Relaxed structures from a DFT study of HfCp(NMe2)3 adsorbed on TiN(111), with a full layer of NH in the places of the next N

They can include metastable forms and reference structures, such as a clean host or a free molecule. Learned potentials proposed many of the starting structures, and made any amorphous part.

A slab (H19N76O19Ti76), relaxed in r2SCAN+rVV10 with the first 76 atoms held:
190
Lattice="13.0203 0 0 -6.5102 11.2759 0 0 0 27" pbc="T T F"
O 1.713 0.198 5
O 6.853 0.791 5
O 11.992 1.385 5
O 4.112 1.978 5
O 9.251 2.572 5
O 1.371 3.165 5
O 6.51 3.759 5
O -1.371 4.352 5
O 3.769 4.946 5
O 8.909 5.539 5
O 1.028 6.133 5
O 6.168 6.726 5
O -1.713 7.319 5
O 3.426 7.913 5
O -4.454 8.506 5
O 0.685 9.1 5
O 5.825 9.693 5
O -2.056 10.287 5
O 3.084 10.88 5
Ti 3.426 0.396 5.95
Ti 8.566 0.989 5.95
Ti 0.685 1.583 5.95
Ti 5.825 2.176 5.95
Ti 10.964 2.769 5.95
Ti 3.084 3.363 5.95
Ti 8.223 3.957 5.95
Ti 0.343 4.55 5.95
Ti 5.482 5.143 5.95
Ti -2.398 5.737 5.95
Ti 2.741 6.33 5.95
Ti 7.881 6.924 5.95
Ti 0 7.517 5.95
Ti 5.14 8.111 5.95
Ti -2.741 8.704 5.95
Ti 2.398 9.298 5.95
Ti -5.482 9.891 5.95
Ti -0.343 10.485 5.95
Ti 4.797 11.078 5.95
N 0 0 7.17
N 5.14 0.594 7.17
N 10.279 1.187 7.17
N 2.398 1.78 7.17
N 7.538 2.374 7.17
N -0.343 2.967 7.17
N 4.797 3.561 7.17
N 9.937 4.154 7.17
N 2.056 4.748 7.17
N 7.195 5.341 7.17
N -0.685 5.935 7.17
N 4.454 6.528 7.17
N -3.426 7.122 7.17
N 1.713 7.715 7.17
N 6.853 8.309 7.17
N -1.028 8.902 7.17
N 4.112 9.495 7.17
N -3.769 10.089 7.17
N 1.371 10.682 7.17
Ti 1.713 0.198 8.389
Ti 6.853 0.791 8.389
Ti 11.992 1.385 8.389
Ti 4.112 1.978 8.389
Ti 9.251 2.572 8.389
Ti 1.371 3.165 8.389
Ti 6.51 3.759 8.389
Ti -1.371 4.352 8.389
Ti 3.769 4.946 8.389
Ti 8.909 5.539 8.389
Ti 1.028 6.133 8.389
Ti 6.168 6.726 8.389
Ti -1.713 7.319 8.389
Ti 3.426 7.913 8.389
Ti -4.454 8.506 8.389
Ti 0.685 9.1 8.389
Ti 5.825 9.693 8.389
Ti -2.056 10.287 8.389
Ti 3.084 10.88 8.389
N 3.427 0.396 9.61
N 8.567 0.989 9.609
N 0.686 1.583 9.609
N 5.826 2.176 9.609
N 10.965 2.77 9.61
N 3.085 3.363 9.609
N 8.224 3.957 9.609
N 0.343 4.55 9.609
N 5.483 5.144 9.61
N -2.398 5.737 9.61
N 2.742 6.331 9.609
N 7.881 6.924 9.61
N 0.001 7.517 9.61
N 5.14 8.111 9.609
N -2.74 8.704 9.609
N 2.399 9.298 9.61
N -5.481 9.891 9.609
N -0.342 10.485 9.61
N 4.798 11.078 9.61
Ti 0.002 0 10.831
Ti 5.142 0.594 10.831
Ti 10.281 1.187 10.832
Ti 2.401 1.781 10.832
Ti 7.54 2.374 10.831
Ti -0.34 2.967 10.831
Ti 4.799 3.561 10.832
Ti 9.939 4.155 10.831
Ti 2.058 4.748 10.831
Ti 7.198 5.341 10.832
Ti -0.683 5.935 10.832
Ti 4.456 6.529 10.832
Ti -3.424 7.122 10.831
Ti 1.715 7.715 10.832
Ti 6.855 8.309 10.832
Ti -1.026 8.902 10.832
Ti 4.114 9.496 10.832
Ti -3.767 10.089 10.832
Ti 1.373 10.683 10.831
N 1.714 0.198 12.05
N 6.854 0.791 12.051
N 11.993 1.385 12.051
N 4.112 1.978 12.05
N 9.252 2.571 12.051
N 1.371 3.165 12.05
N 6.511 3.759 12.05
N -1.37 4.352 12.05
N 3.77 4.946 12.051
N 8.91 5.539 12.051
N 1.029 6.133 12.051
N 6.168 6.726 12.05
N -1.712 7.319 12.051
N 3.427 7.913 12.051
N -4.453 8.507 12.051
N 0.686 9.1 12.051
N 5.826 9.693 12.051
N -2.055 10.287 12.05
N 3.085 10.88 12.05
Ti 3.427 0.396 13.283
Ti 8.567 0.99 13.284
Ti 0.686 1.583 13.283
Ti 5.826 2.176 13.282
Ti 10.966 2.77 13.283
Ti 3.085 3.363 13.283
Ti 8.225 3.957 13.283
Ti 0.344 4.55 13.282
Ti 5.484 5.144 13.283
Ti -2.397 5.738 13.283
Ti 2.742 6.331 13.283
Ti 7.882 6.924 13.283
Ti 0.001 7.518 13.283
Ti 5.141 8.111 13.283
Ti -2.74 8.704 13.282
Ti 2.4 9.298 13.282
Ti -5.481 9.891 13.283
Ti -0.342 10.485 13.284
Ti 4.799 11.078 13.283
N 0.001 0 14.354
N 5.141 0.593 14.354
N 10.28 1.187 14.354
N 2.4 1.78 14.354
N 7.539 2.374 14.354
N -0.342 2.967 14.354
N 4.798 3.561 14.354
N 9.938 4.154 14.354
N 2.057 4.747 14.354
N 7.197 5.341 14.354
N -0.684 5.934 14.354
N 4.455 6.528 14.354
N -3.425 7.121 14.354
N 1.714 7.715 14.354
N 6.854 8.308 14.354
N -1.027 8.902 14.354
N 4.112 9.495 14.354
N -3.768 10.089 14.354
N 1.372 10.682 14.354
H 5.144 0.592 15.369
H 10.284 1.185 15.369
H 2.403 1.778 15.369
H 7.542 2.372 15.368
H -0.338 2.966 15.369
H 4.801 3.559 15.369
H 9.941 4.152 15.369
H 2.06 4.746 15.369
H 7.2 5.339 15.369
H -0.681 5.932 15.369
H 4.458 6.526 15.369
H -3.423 7.12 15.369
H 1.717 7.713 15.369
H 6.857 8.307 15.369
H -1.024 8.9 15.369
H 4.116 9.493 15.369
H -3.765 10.087 15.369
H 1.375 10.68 15.369
H -6.506 11.274 15.369

The free adsorbate (C11H23HfN3), relaxed in r2SCAN+rVV10:
38
C11H23HfN3
Hf -0.183 0.274 -0.077
C -1.902 1.675 -1.37
C -2.463 1.361 -0.108
C -1.694 2.01 0.884
C -0.655 2.723 0.233
C -0.791 2.518 -1.158
H -2.257 1.334 -2.331
H -3.318 0.724 0.067
H -1.858 1.964 1.95
H 0.109 3.309 0.722
H -0.147 2.915 -1.927
C -0.518 -2.746 -0.211
N -1.052 -1.483 -0.699
C -2.167 -1.751 -1.583
H -1.297 -3.336 0.296
H -0.131 -3.366 -1.034
H 0.292 -2.581 0.501
H -2.615 -0.831 -1.951
H -1.855 -2.343 -2.456
H -2.952 -2.33 -1.072
C 1.737 -0.126 2.398
N 0.438 -0.281 1.785
C -0.542 -0.761 2.736
H 2.465 0.217 1.662
H 1.719 0.599 3.227
H 2.097 -1.079 2.817
H -0.674 -0.069 3.583
H -1.517 -0.896 2.258
H -0.249 -1.735 3.157
C 2.445 1.64 -1.273
N 1.638 0.479 -0.977
C 2.324 -0.728 -1.407
H 2.619 1.754 -2.354
H 1.975 2.553 -0.908
H 3.435 1.566 -0.799
H 1.728 -1.618 -1.197
H 3.291 -0.843 -0.894
H 2.527 -0.714 -2.488

A slab (C11H42HfN79O19Ti76), relaxed in rev-vdW-DF2 with the first 76 atoms held:
228
Lattice="13.0385 0 0 -6.5193 11.2917 0 0 0 34.0476" pbc="T T F"
O 1.715 0.198 5.007
O 6.863 0.792 5.007
O 12.009 1.387 5.007
O 4.118 1.981 5.007
O 9.264 2.576 5.007
O 1.373 3.169 5.007
O 6.519 3.764 5.007
O -1.373 4.358 5.007
O 3.774 4.953 5.007
O 8.921 5.547 5.007
O 1.029 6.142 5.007
O 6.177 6.735 5.007
O -1.715 7.329 5.007
O 3.431 7.924 5.007
O -4.46 8.518 5.007
O 0.686 9.113 5.007
O 5.833 9.707 5.007
O -2.059 10.301 5.007
O 3.088 10.895 5.007
Ti 3.431 0.397 5.958
Ti 8.578 0.99 5.958
Ti 0.686 1.585 5.958
Ti 5.833 2.179 5.958
Ti 10.979 2.773 5.958
Ti 3.088 3.368 5.958
Ti 8.234 3.962 5.958
Ti 0.344 4.556 5.958
Ti 5.49 5.15 5.958
Ti -2.401 5.745 5.958
Ti 2.745 6.339 5.958
Ti 7.892 6.934 5.958
Ti 0 7.527 5.958
Ti 5.147 8.122 5.958
Ti -2.745 8.716 5.958
Ti 2.401 9.311 5.958
Ti -5.49 9.905 5.958
Ti -0.344 10.5 5.958
Ti 4.804 11.094 5.958
N 0 0 7.18
N 5.147 0.595 7.18
N 10.293 1.189 7.18
N 2.401 1.782 7.18
N 7.549 2.377 7.18
N -0.344 2.971 7.18
N 4.804 3.566 7.18
N 9.951 4.16 7.18
N 2.059 4.755 7.18
N 7.205 5.348 7.18
N -0.686 5.943 7.18
N 4.46 6.537 7.18
N -3.431 7.132 7.18
N 1.715 7.726 7.18
N 6.863 8.321 7.18
N -1.029 8.915 7.18
N 4.118 9.508 7.18
N -3.774 10.103 7.18
N 1.373 10.697 7.18
Ti 1.715 0.198 8.401
Ti 6.863 0.792 8.401
Ti 12.009 1.387 8.401
Ti 4.118 1.981 8.401
Ti 9.264 2.576 8.401
Ti 1.373 3.169 8.401
Ti 6.519 3.764 8.401
Ti -1.373 4.358 8.401
Ti 3.774 4.953 8.401
Ti 8.921 5.547 8.401
Ti 1.029 6.142 8.401
Ti 6.177 6.735 8.401
Ti -1.715 7.329 8.401
Ti 3.431 7.924 8.401
Ti -4.46 8.518 8.401
Ti 0.686 9.113 8.401
Ti 5.833 9.707 8.401
Ti -2.059 10.301 8.401
Ti 3.088 10.895 8.401
N 3.432 0.396 9.623
N 8.579 0.991 9.624
N 0.686 1.586 9.623
N 5.834 2.179 9.623
N 10.98 2.773 9.624
N 3.089 3.368 9.622
N 8.236 3.962 9.623
N 0.343 4.556 9.623
N 5.491 5.151 9.623
N -2.401 5.745 9.623
N 2.746 6.339 9.622
N 7.892 6.934 9.622
N 0 7.528 9.623
N 5.148 8.122 9.622
N -2.743 8.716 9.622
N 2.402 9.312 9.623
N -5.49 9.905 9.622
N -0.343 10.5 9.623
N 4.804 11.095 9.623
Ti 0.002 0.001 10.849
Ti 2.405 1.785 10.845
Ti -0.342 2.973 10.85
Ti 4.804 3.568 10.845
Ti 2.06 4.754 10.846
Ti 7.207 5.349 10.844
Ti -0.684 5.944 10.846
Ti 4.462 6.538 10.847
Ti -3.432 7.131 10.846
Ti 1.717 7.724 10.846
Ti 6.863 8.321 10.849
Ti -1.027 8.914 10.85
Ti 4.121 9.507 10.843
Ti -3.772 10.103 10.842
Ti 1.371 10.698 10.85
Ti 5.149 0.594 10.85
Ti 10.296 1.19 10.851
Ti 7.551 2.376 10.852
Ti 9.953 4.161 10.85
N 1.717 0.199 12.062
N 6.864 0.791 12.073
N 12.008 1.388 12.07
N 4.117 1.982 12.064
N 9.267 2.574 12.073
N 1.374 3.17 12.065
N 6.518 3.766 12.063
N -1.372 4.357 12.069
N 3.776 4.952 12.066
N 8.922 5.548 12.065
N 1.03 6.142 12.066
N 6.176 6.735 12.067
N -1.713 7.329 12.065
N 3.434 7.923 12.063
N -4.459 8.518 12.063
N 0.685 9.113 12.068
N 5.831 9.705 12.067
N -2.057 10.302 12.066
N 3.089 10.897 12.064
Ti 3.424 0.394 13.292
Ti 8.574 0.995 13.313
Ti 0.686 1.589 13.295
Ti 5.829 2.179 13.293
Ti 10.978 2.77 13.317
Ti 3.089 3.366 13.299
Ti 8.239 3.967 13.29
Ti 0.345 4.561 13.294
Ti 5.493 5.149 13.299
Ti -2.396 5.75 13.296
Ti 2.75 6.336 13.292
Ti 7.894 6.93 13.296
Ti 0.005 7.532 13.304
Ti 5.148 8.123 13.305
Ti -2.747 8.718 13.29
Ti 2.404 9.309 13.281
Ti -5.488 9.899 13.29
Ti -0.34 10.504 13.314
Ti 4.807 11.089 13.299
N 5.143 0.595 14.383
N 10.293 1.182 14.389
N 2.401 1.78 14.381
N 7.545 2.385 14.369
N -0.34 2.973 14.382
N 4.806 3.563 14.383
N 9.951 4.163 14.384
N 2.06 4.755 14.38
N 7.208 5.346 14.382
N -0.684 5.945 14.383
N 4.46 6.537 14.383
N -3.429 7.132 14.379
N 1.721 7.726 14.373
N 6.865 8.319 14.38
N -1.033 8.915 14.377
N 4.113 9.509 14.38
N -3.776 10.102 14.379
N 1.379 10.695 14.384
N -6.514 11.29 14.367
H 5.076 0.613 15.405
H 10.299 1.082 15.409
H 2.403 1.783 15.405
H 7.495 2.477 15.385
H -0.316 3.005 15.404
H 4.809 3.564 15.407
H 9.953 4.211 15.407
H 2.066 4.758 15.404
H 7.21 5.345 15.407
H -0.678 5.944 15.407
H 4.465 6.53 15.407
H -3.429 7.135 15.403
H 1.776 7.707 15.395
H 6.878 8.305 15.404
H -1.069 8.907 15.399
H 4.061 9.513 15.403
H -3.777 10.096 15.403
H 1.46 10.62 15.403
H -6.444 11.282 15.386
H 6.986 0.862 16.71
H 12.213 1.279 16.702
H 0.502 8.509 16.783
H 5.686 10.086 16.779
H 9.168 2.41 16.872
H -0.082 10.083 17.361
C 7.418 1.248 17.632
C 8.57 2.072 17.716
H 2.604 7.558 17.709
C 0.413 9.157 17.678
C 11.874 1.257 17.758
C 5.329 10.165 17.825
H 11.32 2.185 17.949
N 11.065 0.085 18.042
H 4.739 9.26 18.034
N 1.709 9.414 18.282
H -0.252 1.274 18.391
H -0.262 8.63 18.387
H 6.223 10.14 18.484
C 2.335 8.139 18.617
Hf 2.668 11.158 18.859
C 6.947 1.015 18.954
C 8.817 2.342 19.089
H 6.085 0.411 19.23
H 1.648 7.505 19.215
H 3.246 8.286 19.215
H 9.637 2.934 19.491
C 7.811 1.692 19.855
H 11.732 0.028 20.694
N 3.247 10.567 20.74
H 7.723 1.707 20.939
H 1.356 9.719 21.147
C 4.484 10.916 21.411
C 2.284 10.002 21.668
H 4.939 10.03 21.901
H 10.848 0.383 22.207
H 2.684 9.09 22.158
H 2.017 10.712 22.48

A slab (C11H42HfN79O19Ti76), relaxed in vdW-DF2 with the first 76 atoms held:
228
Lattice="13.3432 0 0 -6.6716 11.5556 0 0 0 34.8432" pbc="T T F"
O 1.756 0.203 5.124
O 7.023 0.811 5.124
O 12.289 1.419 5.124
O 4.214 2.027 5.124
O 9.48 2.636 5.124
O 1.405 3.243 5.124
O 6.671 3.852 5.124
O -1.405 4.46 5.124
O 3.862 5.069 5.124
O 9.13 5.676 5.124
O 1.054 6.285 5.124
O 6.321 6.893 5.124
O -1.756 7.5 5.124
O 3.511 8.109 5.124
O -4.564 8.717 5.124
O 0.702 9.326 5.124
O 5.97 9.933 5.124
O -2.107 10.542 5.124
O 3.16 11.15 5.124
Ti 3.511 0.406 6.098
Ti 8.778 1.014 6.098
Ti 0.702 1.622 6.098
Ti 5.97 2.23 6.098
Ti 11.236 2.838 6.098
Ti 3.16 3.446 6.098
Ti 8.427 4.055 6.098
Ti 0.351 4.663 6.098
Ti 5.618 5.271 6.098
Ti -2.457 5.879 6.098
Ti 2.809 6.487 6.098
Ti 8.076 7.096 6.098
Ti 0 7.703 6.098
Ti 5.267 8.312 6.098
Ti -2.809 8.92 6.098
Ti 2.458 9.529 6.098
Ti -5.618 10.136 6.098
Ti -0.352 10.745 6.098
Ti 4.916 11.353 6.098
N 0 0 7.348
N 5.268 0.609 7.348
N 10.534 1.216 7.348
N 2.458 1.824 7.348
N 7.725 2.433 7.348
N -0.352 3.041 7.348
N 4.916 3.649 7.348
N 10.183 4.257 7.348
N 2.107 4.866 7.348
N 7.373 5.473 7.348
N -0.702 6.082 7.348
N 4.564 6.69 7.348
N -3.511 7.299 7.348
N 1.756 7.906 7.348
N 7.023 8.515 7.348
N -1.054 9.123 7.348
N 4.214 9.73 7.348
N -3.862 10.339 7.348
N 1.405 10.947 7.348
Ti 1.756 0.203 8.597
Ti 7.023 0.811 8.597
Ti 12.289 1.419 8.597
Ti 4.214 2.027 8.597
Ti 9.48 2.636 8.597
Ti 1.405 3.243 8.597
Ti 6.671 3.852 8.597
Ti -1.405 4.46 8.597
Ti 3.862 5.069 8.597
Ti 9.13 5.676 8.597
Ti 1.054 6.285 8.597
Ti 6.321 6.893 8.597
Ti -1.756 7.5 8.597
Ti 3.511 8.109 8.597
Ti -4.564 8.717 8.597
Ti 0.702 9.326 8.597
Ti 5.97 9.933 8.597
Ti -2.107 10.542 8.597
Ti 3.16 11.15 8.597
N 3.511 0.406 9.847
N 8.779 1.014 9.848
N 0.702 1.623 9.847
N 5.97 2.23 9.847
N 11.236 2.838 9.848
N 3.16 3.447 9.846
N 8.428 4.055 9.847
N 0.351 4.663 9.847
N 5.618 5.271 9.847
N -2.457 5.879 9.847
N 2.81 6.488 9.846
N 8.076 7.096 9.846
N 0 7.704 9.847
N 5.268 8.312 9.847
N -2.808 8.92 9.847
N 2.458 9.529 9.847
N -5.618 10.136 9.846
N -0.351 10.745 9.847
N 4.916 11.354 9.848
Ti 0.002 0.001 11.102
Ti 5.269 0.608 11.102
Ti 10.535 1.218 11.104
Ti 2.461 1.826 11.098
Ti 7.725 2.433 11.102
Ti -0.351 3.042 11.102
Ti 4.915 3.652 11.099
Ti 10.185 4.258 11.103
Ti 2.107 4.864 11.099
Ti 7.374 5.475 11.097
Ti -0.701 6.083 11.099
Ti 4.566 6.692 11.101
Ti -3.513 7.298 11.1
Ti 1.756 7.905 11.1
Ti 7.024 8.516 11.103
Ti -1.052 9.122 11.104
Ti 4.217 9.729 11.098
Ti -3.861 10.339 11.096
Ti 1.404 10.948 11.103
N 1.757 0.203 12.342
N 7.023 0.81 12.35
N 12.289 1.421 12.348
N 4.213 2.029 12.344
N 9.483 2.635 12.349
N 1.405 3.244 12.344
N 6.67 3.854 12.341
N -1.405 4.46 12.347
N 3.863 5.068 12.345
N 9.129 5.678 12.345
N 1.053 6.285 12.344
N 6.321 6.892 12.347
N -1.755 7.5 12.345
N 3.513 8.109 12.344
N -4.564 8.718 12.344
N 0.701 9.326 12.347
N 5.968 9.933 12.347
N -2.107 10.542 12.345
N 3.161 11.151 12.344
Ti 3.505 0.404 13.609
Ti 8.774 1.018 13.622
Ti 0.701 1.626 13.61
Ti 5.965 2.229 13.608
Ti 11.235 2.837 13.629
Ti 3.16 3.446 13.616
Ti 8.431 4.059 13.605
Ti 0.353 4.668 13.61
Ti 5.621 5.27 13.616
Ti -2.453 5.884 13.612
Ti 2.814 6.484 13.608
Ti 8.078 7.092 13.614
Ti 0.004 7.708 13.618
Ti 5.267 8.314 13.621
Ti -2.812 8.921 13.608
Ti 2.459 9.527 13.604
Ti -5.618 10.133 13.609
Ti -0.349 10.748 13.626
Ti 4.917 11.35 13.616
N 0.004 0.001 14.684
N 5.264 0.609 14.696
N 10.532 1.212 14.7
N 2.456 1.823 14.694
N 7.722 2.438 14.682
N -0.349 3.043 14.694
N 4.918 3.647 14.696
N 10.183 4.259 14.697
N 2.108 4.866 14.693
N 7.375 5.471 14.696
N -0.7 6.084 14.697
N 4.564 6.69 14.696
N -3.51 7.299 14.693
N 1.761 7.905 14.688
N 7.024 8.515 14.695
N -1.056 9.123 14.692
N 4.21 9.732 14.696
N -3.864 10.339 14.694
N 1.409 10.947 14.696
H 0.047 0.003 15.7
H 5.222 0.621 15.715
H 10.526 1.154 15.718
H 2.459 1.824 15.714
H 7.683 2.506 15.695
H -0.331 3.062 15.713
H 4.922 3.646 15.716
H 10.182 4.291 15.716
H 2.111 4.869 15.713
H 7.377 5.468 15.716
H -0.697 6.082 15.716
H 4.565 6.684 15.716
H -3.51 7.3 15.713
H 1.796 7.883 15.706
H 7.032 8.508 15.715
H -1.081 9.116 15.711
H 4.179 9.736 15.715
H -3.864 10.336 15.714
H 1.461 10.911 15.713
H 12.401 1.392 17.142
H 7.089 0.96 17.198
H 0.625 8.856 17.152
H 5.791 10.455 17.234
H 9.245 2.55 17.339
H -0.015 10.357 17.822
C 7.527 1.348 18.105
H 2.745 7.887 18.076
C 0.503 9.434 18.078
C 12.059 1.384 18.187
C 8.667 2.195 18.179
C 5.458 10.531 18.279
H 11.466 2.283 18.353
N 11.285 0.169 18.496
H 4.916 9.614 18.515
H -0.153 8.848 18.742
N 1.8 9.701 18.722
H -0.387 1.45 18.824
H 6.357 10.561 18.914
C 2.464 8.41 19.006
Hf 2.713 11.491 19.335
C 7.069 1.107 19.435
C 8.921 2.471 19.553
H 1.795 7.741 19.568
H 3.365 8.555 19.603
H 6.219 0.503 19.715
H 9.718 3.087 19.943
C 7.929 1.803 20.33
H 11.943 0.124 21.207
N 3.313 10.882 21.235
H 7.843 1.83 21.405
H 1.448 9.971 21.664
C 4.567 11.241 21.914
C 2.367 10.264 22.177
H 5.039 10.355 22.366
H 2.798 9.361 22.636
H 11.072 0.411 22.727
H 2.096 10.948 22.998

A slab (H19N76O19Ti76), relaxed in rev-vdW-DF2 with the first 76 atoms held:
190
Lattice="13.0385 0 0 -6.5193 11.2917 0 0 0 34.0476" pbc="T T F"
O 1.715 0.198 5.007
O 6.863 0.792 5.007
O 12.009 1.387 5.007
O 4.118 1.981 5.007
O 9.264 2.576 5.007
O 1.373 3.169 5.007
O 6.519 3.764 5.007
O -1.373 4.358 5.007
O 3.774 4.953 5.007
O 8.921 5.547 5.007
O 1.029 6.142 5.007
O 6.177 6.735 5.007
O -1.715 7.329 5.007
O 3.431 7.924 5.007
O -4.46 8.518 5.007
O 0.686 9.113 5.007
O 5.833 9.707 5.007
O -2.059 10.301 5.007
O 3.088 10.895 5.007
Ti 3.431 0.397 5.958
Ti 8.578 0.99 5.958
Ti 0.686 1.585 5.958
Ti 5.833 2.179 5.958
Ti 10.979 2.773 5.958
Ti 3.088 3.368 5.958
Ti 8.234 3.962 5.958
Ti 0.344 4.556 5.958
Ti 5.49 5.15 5.958
Ti -2.401 5.745 5.958
Ti 2.745 6.339 5.958
Ti 7.892 6.934 5.958
Ti 0 7.527 5.958
Ti 5.147 8.122 5.958
Ti -2.745 8.716 5.958
Ti 2.401 9.311 5.958
Ti -5.49 9.905 5.958
Ti -0.344 10.5 5.958
Ti 4.804 11.094 5.958
N 0 0 7.18
N 5.147 0.595 7.18
N 10.293 1.189 7.18
N 2.401 1.782 7.18
N 7.549 2.377 7.18
N -0.344 2.971 7.18
N 4.804 3.566 7.18
N 9.951 4.16 7.18
N 2.059 4.755 7.18
N 7.205 5.348 7.18
N -0.686 5.943 7.18
N 4.46 6.537 7.18
N -3.431 7.132 7.18
N 1.715 7.726 7.18
N 6.863 8.321 7.18
N -1.029 8.915 7.18
N 4.118 9.508 7.18
N -3.774 10.103 7.18
N 1.373 10.697 7.18
Ti 1.715 0.198 8.401
Ti 6.863 0.792 8.401
Ti 12.009 1.387 8.401
Ti 4.118 1.981 8.401
Ti 9.264 2.576 8.401
Ti 1.373 3.169 8.401
Ti 6.519 3.764 8.401
Ti -1.373 4.358 8.401
Ti 3.774 4.953 8.401
Ti 8.921 5.547 8.401
Ti 1.029 6.142 8.401
Ti 6.177 6.735 8.401
Ti -1.715 7.329 8.401
Ti 3.431 7.924 8.401
Ti -4.46 8.518 8.401
Ti 0.686 9.113 8.401
Ti 5.833 9.707 8.401
Ti -2.059 10.301 8.401
Ti 3.088 10.895 8.401
N 3.432 0.397 9.623
N 8.578 0.991 9.623
N 0.687 1.585 9.623
N 5.833 2.179 9.623
N 10.98 2.774 9.623
N 3.088 3.368 9.623
N 8.236 3.962 9.623
N 0.344 4.556 9.623
N 5.491 5.151 9.623
N -2.401 5.745 9.623
N 2.745 6.339 9.623
N 7.892 6.934 9.623
N 0 7.528 9.623
N 5.147 8.122 9.623
N -2.744 8.716 9.623
N 2.402 9.311 9.623
N -5.489 9.905 9.623
N -0.343 10.5 9.623
N 4.804 11.094 9.623
Ti 0.002 0.001 10.848
Ti 5.148 0.595 10.848
Ti 10.295 1.189 10.848
Ti 2.403 1.783 10.848
Ti 7.55 2.377 10.848
Ti -0.342 2.972 10.848
Ti 4.805 3.566 10.848
Ti 9.952 4.161 10.848
Ti 2.06 4.755 10.848
Ti 7.207 5.349 10.848
Ti -0.684 5.943 10.848
Ti 4.462 6.538 10.848
Ti -3.43 7.132 10.848
Ti 1.717 7.727 10.848
Ti 6.864 8.32 10.848
Ti -1.028 8.915 10.848
Ti 4.119 9.509 10.848
Ti -3.773 10.103 10.848
Ti 1.374 10.698 10.848
N 1.716 0.198 12.067
N 6.863 0.792 12.067
N 12.01 1.386 12.067
N 4.118 1.981 12.067
N 9.265 2.575 12.067
N 1.373 3.17 12.067
N 6.52 3.764 12.067
N -1.372 4.358 12.067
N 3.775 4.952 12.067
N 8.922 5.547 12.067
N 1.03 6.141 12.067
N 6.177 6.736 12.067
N -1.715 7.33 12.067
N 3.432 7.924 12.067
N -4.46 8.518 12.067
N 0.687 9.113 12.067
N 5.834 9.707 12.067
N -2.058 10.301 12.067
N 3.089 10.896 12.067
Ti 3.432 0.396 13.298
Ti 8.58 0.991 13.298
Ti 0.688 1.585 13.298
Ti 5.835 2.179 13.298
Ti 10.981 2.774 13.298
Ti 3.089 3.368 13.298
Ti 8.236 3.962 13.298
Ti 0.344 4.556 13.298
Ti 5.491 5.151 13.298
Ti -2.401 5.745 13.299
Ti 2.746 6.34 13.298
Ti 7.893 6.934 13.298
Ti 0.002 7.528 13.298
Ti 5.148 8.122 13.298
Ti -2.744 8.717 13.298
Ti 2.403 9.311 13.298
Ti -5.489 9.905 13.298
Ti -0.342 10.499 13.298
Ti 4.805 11.094 13.298
N 0.001 0 14.381
N 5.148 0.594 14.381
N 10.295 1.188 14.381
N 2.403 1.783 14.381
N 7.55 2.377 14.381
N -0.342 2.971 14.38
N 4.805 3.566 14.381
N 9.951 4.16 14.38
N 2.06 4.754 14.381
N 7.206 5.348 14.381
N -0.685 5.943 14.381
N 4.461 6.537 14.381
N -3.43 7.131 14.381
N 1.716 7.726 14.381
N 6.864 8.32 14.381
N -1.028 8.914 14.381
N 4.119 9.508 14.381
N -3.773 10.103 14.381
N 1.374 10.697 14.381
H 5.15 0.593 15.405
H 10.297 1.187 15.405
H 2.405 1.781 15.405
H 7.552 2.376 15.405
H -0.34 2.97 15.404
H 4.807 3.564 15.405
H 9.954 4.158 15.404
H 2.062 4.753 15.405
H 7.209 5.347 15.405
H -0.683 5.941 15.405
H 4.464 6.536 15.404
H -3.428 7.13 15.405
H 1.719 7.724 15.405
H 6.866 8.319 15.405
H -1.026 8.913 15.405
H 4.121 9.507 15.405
H -3.771 10.101 15.405
H 1.375 10.696 15.405
H -6.516 11.29 15.405
